Relaxed surfaces of Li2Pt5Al (Immm)

Miller indices refer to the conventional cell with roughly a = 5.5 Å, b = 5.5 Å, c = 7.4 Å. A slab's termination, or an adsorbate's site, needn't be the most stable one. Unless it was free, the lattice is the bulk crystal's, which may come from another functional.

A (011) slab (3 Al, 6 Li and 15 Pt atoms), relaxed in r2SCAN with the first 8 atoms held:
24
Lattice="5.3796 0 0 -2.5627 4.73 0 0 0 25.314" pbc="T T F"
Pt 0.468 1.323 11.548
Li 3.158 1.323 11.548
Li -0.813 3.688 11.548
Pt 1.877 3.688 11.548
Pt 1.899 0.471 13.766
Al 4.589 0.471 13.766
Pt 0.617 2.836 13.766
Pt 3.307 2.836 13.766
Li 0.16 3.109 6.942
Li 4.211 0.696 7.1
Pt 1.508 0.757 7.177
Pt 2.87 3.044 7.177
Pt -0.957 2.172 9.343
Al 1.697 2.193 9.329
Pt 0.451 4.537 9.343
Pt -2.232 4.533 9.354
Pt -0.671 2.003 15.957
Li 2.026 1.997 15.988
Li -1.96 4.371 15.999
Pt 0.737 4.366 15.957
Al -0.486 3.493 18.12
Pt 0.799 1.123 18.157
Pt 3.47 1.137 18.179
Pt 2.211 3.493 18.157

A (101) slab (3 Al, 6 Li and 15 Pt atoms), relaxed in r2SCAN with the first 8 atoms held:
24
Lattice="5.3796 0 0 2.5191 4.7534 0 0 0 25.2595" pbc="T T F"
Al 1.684 1.014 11.526
Pt 4.374 1.014 11.526
Pt 2.944 3.39 11.526
Li 5.634 3.39 11.526
Pt 3.093 1.861 13.734
Pt 5.783 1.861 13.734
Pt 4.352 4.238 13.734
Li 7.042 4.238 13.734
Li 2.81 1.691 6.694
Pt 5.542 1.744 7.116
Pt 4.136 4.08 7.116
Al 6.81 4.098 7.278
Pt 0.282 0.17 9.327
Li 4.21 2.533 9.265
Pt 2.964 0.178 9.362
Pt 1.545 2.536 9.362
Li 0.553 0.333 15.891
Pt 3.204 0.314 15.937
Pt 1.778 2.684 15.937
Al 4.497 2.706 15.871
Pt 4.793 1.263 17.973
Pt 3.36 3.644 17.973
Pt 6.029 3.628 18.151
Li 2.111 1.271 18.369

A (110) slab (3 Al, 6 Li and 15 Pt atoms), relaxed in r2SCAN with the first 8 atoms held:
24
Lattice="5.3796 0 0 -0.2978 5.3714 0 0 0 23.9893" pbc="T T F"
Pt 2.646 0.041 11.018
Li 5.336 0.041 11.018
Pt 2.497 2.727 11.018
Pt 5.187 2.727 11.018
Pt 1.216 1.394 12.972
Al 3.906 1.394 12.972
Li 1.067 4.08 12.972
Pt 3.757 4.08 12.972
Li 2.82 2.422 6.743
Pt 5.035 0.326 7.119
Pt 0.122 3.018 7.195
Pt 2.075 5.082 7.195
Pt 1.198 1.338 9.059
Li 3.862 1.436 9.077
Pt 3.812 4.101 9.059
Al 1.142 4.009 9.218
Li 2.429 2.791 14.767
Pt 2.694 0.131 14.89
Pt 5.1 2.674 14.89
Pt 5.356 0.022 15.05
Pt 1.476 1.696 16.752
Pt 3.47 3.804 16.752
Al 0.967 4.174 16.754
Li 4.132 1.18 17.128

A (100) slab (4 Al, 8 Li and 20 Pt atoms), relaxed in r2SCAN:
32
Lattice="5.5477 0 0 0 7.3944 0 0 0 25.2305" pbc="T T F"
Pt 1.384 5.311 7.4
Pt 4.163 5.311 7.4
Li 2.774 3.051 7.741
Li 0 0.16 8.198
Pt 2.774 0.045 8.457
Al 0 3.728 8.686
Pt 1.393 1.886 9.738
Pt 4.154 1.886 9.738
Pt 1.392 5.733 9.995
Pt 4.155 5.733 9.995
Li 2.774 3.758 11.103
Li 0 0.116 11.235
Pt 0 3.76 11.227
Al 2.774 0.078 11.293
Pt 1.399 1.903 12.551
Pt 4.149 1.903 12.551
Pt 1.375 5.6 12.679
Pt 4.173 5.6 12.679
Al 0 3.775 13.937
Pt 2.774 0.063 14.004
Li 2.774 3.813 13.995
Li 0 0.061 14.127
Pt 1.381 2.036 15.236
Pt 4.166 2.036 15.236
Pt 1.381 5.583 15.493
Pt 4.167 5.583 15.493
Al 2.774 0.031 16.545
Pt 0 3.743 16.774
Li 2.774 3.857 17.032
Li 0 6.748 17.49
Pt 1.39 1.614 17.831
Pt 4.158 1.614 17.831
